Relaxed structures: Pa-3 MgSe2(110) on Cc Cu2SiS3(010)

2 cells of MgSe2(110) on 3 of Cu2SiS3(010), with [001] along [100]; the film is strained by −1.2% and −3.3% in the plane and +1.7% along its normal. The learned potential PET-MAD placed the film on the substrate, for up to three pairs of terminations. DFT then relaxed up to 6 Å on each side of the interface, with the rest of the substrate held and the rest of the film rigid, and the same atoms of each slab alone.

The interface (48 Cu, 32 Mg, 72 S, 64 Se and 24 Si atoms), relaxed in r2SCAN+rVV10:
240
Lattice="-1.9758 5.9656 0 -16.8234 -5.9656 0 0 0 53.76" pbc="T T F"
S -16.695 -3.639 6.624
S -10.429 -3.639 6.624
S -6.138 2.327 6.624
S -14.73 -0.773 6.756
S -8.464 -0.773 6.756
S -2.197 -0.773 6.756
Si -15.069 -2.683 7.471
Si -8.803 -2.683 7.471
Cu -12.928 0.334 7.502
Cu -6.662 0.334 7.502
Cu -0.395 0.334 7.502
Si -4.512 3.282 7.471
S -13.631 -3.644 8.641
Cu -17.611 -2.998 8.606
Cu -11.344 -2.998 8.606
S -9.34 2.322 8.641
S -3.074 2.322 8.641
Cu -7.054 2.967 8.606
Cu -15.604 -0.008 8.731
Cu -9.337 -0.008 8.731
Cu -3.071 -0.008 8.731
S -17.798 -0.695 8.908
S -11.531 -0.695 8.908
S -5.265 -0.695 8.908
Cu -14.659 -2.973 10.547
Cu -8.393 -2.973 10.547
Cu -4.102 2.993 10.547
Si -16.727 -5.835 10.597
S -16.816 -3.738 10.634
S -10.549 -3.738 10.634
Si -12.436 0.13 10.597
Si -6.17 0.13 10.597
S -6.259 2.228 10.634
S -14.531 -0.656 10.703
S -8.264 -0.656 10.703
S -1.998 -0.656 10.703
S -17.667 -0.666 12.392
S -11.401 -0.666 12.392
S -5.134 -0.666 12.392
S -13.692 -3.732 12.485
Cu -17.81 -2.976 12.521
Cu -11.544 -2.976 12.521
Si -15.581 0.141 12.49
Si -9.314 0.141 12.49
Si -3.048 0.141 12.49
S -9.402 2.234 12.485
S -3.135 2.234 12.485
Cu -7.253 2.99 12.521
S -14.692 -0.691 14.196
S -8.426 -0.691 14.196
S -2.16 -0.691 14.196
Cu -12.546 0.014 14.262
Cu -6.279 0.014 14.262
Cu -0.013 0.014 14.262
S -16.838 -3.674 14.443
S -10.571 -3.674 14.443
Cu -14.691 -2.968 14.377
Cu -8.425 -2.968 14.377
S -6.281 2.292 14.443
Cu -4.134 2.997 14.377
Si -17.726 -2.842 16.149
Si -11.46 -2.842 16.149
Cu -15.665 0.007 16.118
Cu -9.399 0.007 16.118
Cu -3.132 0.007 16.118
Si -7.169 3.124 16.149
S -13.546 -3.649 16.247
S -17.813 -0.749 16.154
S -11.547 -0.749 16.154
S -5.28 -0.749 16.154
S -9.255 2.317 16.247
S -2.989 2.317 16.247
S -16.679 -3.649 17.925
S -10.413 -3.649 17.925
S -6.122 2.317 17.925
Si -14.593 -2.842 18.023
Si -8.326 -2.842 18.023
S -14.68 -0.749 18.018
S -8.414 -0.749 18.018
S -2.147 -0.749 18.018
Si -4.036 3.124 18.023
Cu -16.822 -5.959 18.055
Cu -12.532 0.007 18.055
Cu -6.265 0.007 18.055
S -13.704 -3.674 19.729
S -9.414 2.292 19.729
S -3.147 2.292 19.729
Cu -11.558 -2.968 19.796
Cu -7.267 2.997 19.796
Cu -1.001 2.997 19.796
Cu -15.679 0.014 19.91
Cu -9.412 0.014 19.91
Cu -3.146 0.014 19.91
S -17.826 -0.691 19.977
S -11.559 -0.691 19.977
S -5.293 -0.691 19.977
Si -16.738 -5.825 21.682
S -16.825 -3.732 21.687
S -10.559 -3.732 21.687
Cu -14.677 -2.976 21.651
Cu -8.411 -2.976 21.651
Si -12.448 0.141 21.682
Si -6.181 0.141 21.682
S -6.268 2.234 21.687
Cu -4.12 2.99 21.651
S -14.534 -0.666 21.781
S -8.268 -0.666 21.781
S -2.001 -0.666 21.781
S -5.112 -0.666 23.436
S -13.648 -3.705 23.485
S -17.654 -0.665 23.48
S -11.433 -0.645 23.494
Si -9.339 0.114 23.545
Si -15.577 0.173 23.53
Cu -17.801 -2.978 23.612
Cu -11.499 -2.969 23.614
Si -3.009 0.141 23.579
S -9.409 2.215 23.558
S -3.132 2.235 23.565
Cu -7.25 2.969 23.621
S -8.439 -0.725 25.243
S -14.681 -0.648 25.229
Cu -6.331 0.106 25.211
Cu -14.748 -2.909 25.268
S -2.103 -0.676 25.287
Cu -12.549 0.152 25.396
S -16.817 -3.774 25.508
Cu -18.664 -0.075 25.541
S -6.188 2.337 25.527
Cu -4.008 3.018 25.522
S -10.491 -3.543 25.555
Cu -10.174 2.961 25.62
Si -7.711 3.307 26.57
Cu -16.01 0.378 26.705
Cu -9.707 0.176 26.827
Cu -3.32 0.093 27.028
Si -11.769 -2.833 27.095
S -5.464 -0.699 27.139
S -13.745 -3.425 27.212
Si -17.73 -3.07 27.254
S -11.679 -0.693 27.374
S -17.684 -0.948 27.463
S -2.989 2.349 27.451
S -9.217 2.206 27.558
Se -10.652 -3.622 28.982
Se -2.324 -0.786 29.018
Se -16.848 -3.903 29.436
Se -8.225 -1.101 29.789
Mg -12.351 -0.147 29.791
Mg -16.944 -1.268 29.95
Mg -3.891 2.814 29.862
Se -14.633 -4.697 30.005
Mg -8.303 1.491 30.14
Se -6.031 -1.91 30.201
Se -11.646 -2.422 30.78
Se -3.239 0.512 30.801
Se -10.657 1.343 31.237
Se -2.321 4.347 31.265
Se -13.867 0.189 32.017
Mg -9.253 -2.115 32.076
Se -15.343 -1.666 32.114
Mg -13.616 -3.688 32.208
Se -5.328 3.084 32.17
Mg -5.056 -0.802 32.292
Mg -1.049 0.727 32.293
Se -6.778 1.217 32.276
Se -10.127 0.107 33.193
Se -1.643 3.103 33.217
Se -15.459 -5.087 33.535
Se -7.001 -2.114 33.548
Se -10.315 -3.263 34.456
Se -12.604 -2.655 34.483
Mg -16.644 -1.465 34.518
Mg -12.463 0.034 34.49
Mg -8.241 1.503 34.525
Mg -4.009 2.955 34.522
Se -1.894 -0.345 34.578
Se -4.165 0.293 34.554
Se -15.902 -3.825 35.498
Se -7.49 -0.843 35.498
Se -14.783 -0.098 35.871
Se -6.372 2.885 35.871
Mg -13.565 -3.723 36.84
Mg -9.359 -2.229 36.844
Se -18.036 -1.291 36.843
Mg -5.153 -0.74 36.84
Se -11.066 -0.187 36.845
Mg -0.947 0.754 36.844
Se -9.624 1.692 36.843
Se -2.654 2.795 36.845
Se -14.318 -1.383 37.813
Se -5.906 1.6 37.813
Se -11.226 -3.62 38.191
Se -2.814 -0.637 38.191
Se -14.525 -4.782 39.157
Se -16.81 -4.157 39.162
Se -6.114 -1.799 39.157
Mg -16.652 -1.489 39.16
Se -8.398 -1.175 39.162
Mg -12.449 0.006 39.161
Mg -8.24 1.494 39.16
Mg -4.038 2.989 39.161
Se -11.696 -2.334 40.131
Se -3.284 0.649 40.131
Se -10.578 1.393 40.504
Se -2.166 4.376 40.504
Mg -13.565 -3.721 41.477
Mg -9.359 -2.231 41.473
Se -15.272 -1.679 41.478
Mg -5.153 -0.738 41.477
Se -13.83 0.201 41.476
Mg -0.947 0.752 41.473
Se -6.86 1.304 41.478
Se -5.419 3.184 41.476
Se -10.103 0.126 42.464
Se -1.692 3.108 42.464
Se -15.439 -5.098 42.766
Se -7.027 -2.115 42.766
Se -10.333 -3.359 43.728
Se -12.581 -2.647 43.662
Se -1.921 -0.376 43.728
Se -4.169 0.335 43.662
Mg -16.699 -1.393 43.878
Mg -12.385 -0.023 43.925
Mg -8.287 1.59 43.878
Mg -3.973 2.959 43.925
Se -15.846 -3.761 44.704
Se -7.435 -0.778 44.704
Se -14.688 -0.192 45.327
Se -6.276 2.79 45.327
Mg -13.544 -3.686 45.808
Mg -9.333 -2.153 45.765
Mg -5.133 -0.703 45.808
Mg -0.921 0.83 45.765
Se -18.09 -1.213 46.181
Se -9.679 1.77 46.181
Se -11.042 -0.209 46.272
Se -2.63 2.774 46.272
Se -14.222 -1.637 47.175
Se -5.81 1.346 47.175

The strained slab of Pa-3 MgSe2(110) alone (32 Mg and 64 Se atoms), relaxed in r2SCAN+rVV10:
96
Lattice="-1.9758 5.9656 0 -16.8234 -5.9656 0 0 0 32" pbc="T T F"
Se -11.139 -3.84 6.801
Se -2.725 -0.856 6.802
Se -14.538 -4.828 7.73
Se -6.128 -1.846 7.731
Se -16.806 -4.045 7.822
Se -8.396 -1.064 7.821
Mg -12.489 0.042 8.143
Mg -4.077 3.025 8.143
Mg -16.74 -1.434 8.239
Mg -8.328 1.547 8.239
Se -11.724 -2.437 8.646
Se -3.312 0.546 8.647
Se -10.662 1.416 9.305
Se -2.251 4.399 9.305
Mg -13.595 -3.793 10.061
Mg -9.391 -2.111 10.105
Mg -5.183 -0.811 10.062
Mg -0.98 0.872 10.106
Se -15.228 -1.721 10.29
Se -13.842 0.19 10.329
Se -6.816 1.261 10.29
Se -5.431 3.172 10.329
Se -10.126 0.137 11.24
Se -1.714 3.12 11.24
Se -15.465 -5.095 11.54
Se -7.053 -2.113 11.54
Se -10.322 -3.261 12.488
Se -12.615 -2.688 12.487
Se -1.91 -0.279 12.488
Se -4.203 0.295 12.487
Mg -16.671 -1.461 12.558
Mg -12.439 0.003 12.587
Mg -8.259 1.521 12.558
Mg -4.027 2.985 12.587
Se -15.904 -3.821 13.498
Se -7.492 -0.838 13.498
Se -14.785 -0.094 13.871
Se -6.374 2.889 13.871
Mg -13.567 -3.719 14.841
Mg -9.361 -2.225 14.844
Se -18.038 -1.286 14.844
Mg -5.155 -0.736 14.841
Se -11.068 -0.183 14.845
Mg -0.949 0.758 14.844
Se -9.626 1.697 14.844
Se -2.656 2.8 14.845
Se -14.32 -1.379 15.813
Se -5.908 1.604 15.813
Se -11.228 -3.616 16.191
Se -2.816 -0.633 16.191
Se -14.527 -4.777 17.157
Se -16.811 -4.153 17.162
Se -6.115 -1.794 17.157
Mg -16.654 -1.484 17.16
Se -8.4 -1.17 17.162
Mg -12.451 0.01 17.161
Mg -8.242 1.499 17.16
Mg -4.04 2.993 17.161
Se -11.698 -2.33 18.131
Se -3.286 0.653 18.131
Se -10.58 1.397 18.504
Se -2.168 4.38 18.504
Mg -13.567 -3.716 19.477
Mg -9.361 -2.227 19.474
Se -15.274 -1.675 19.478
Mg -5.155 -0.733 19.477
Se -13.832 0.205 19.476
Mg -0.949 0.756 19.474
Se -6.862 1.308 19.478
Se -5.421 3.188 19.476
Se -10.105 0.13 20.465
Se -1.694 3.113 20.465
Se -15.44 -5.093 20.767
Se -7.029 -2.111 20.767
Se -10.334 -3.355 21.729
Se -12.583 -2.643 21.662
Se -1.923 -0.372 21.729
Se -4.171 0.34 21.662
Mg -16.701 -1.388 21.879
Mg -12.387 -0.019 21.925
Mg -8.289 1.595 21.879
Mg -3.975 2.964 21.925
Se -15.848 -3.757 22.704
Se -7.437 -0.774 22.704
Se -14.69 -0.188 23.327
Se -6.278 2.795 23.327
Mg -13.546 -3.681 23.808
Mg -9.335 -2.149 23.765
Mg -5.134 -0.698 23.808
Mg -0.923 0.834 23.765
Se -18.092 -1.209 24.181
Se -9.681 1.774 24.181
Se -11.043 -0.205 24.272
Se -2.632 2.778 24.272
Se -14.224 -1.632 25.176
Se -5.812 1.35 25.176
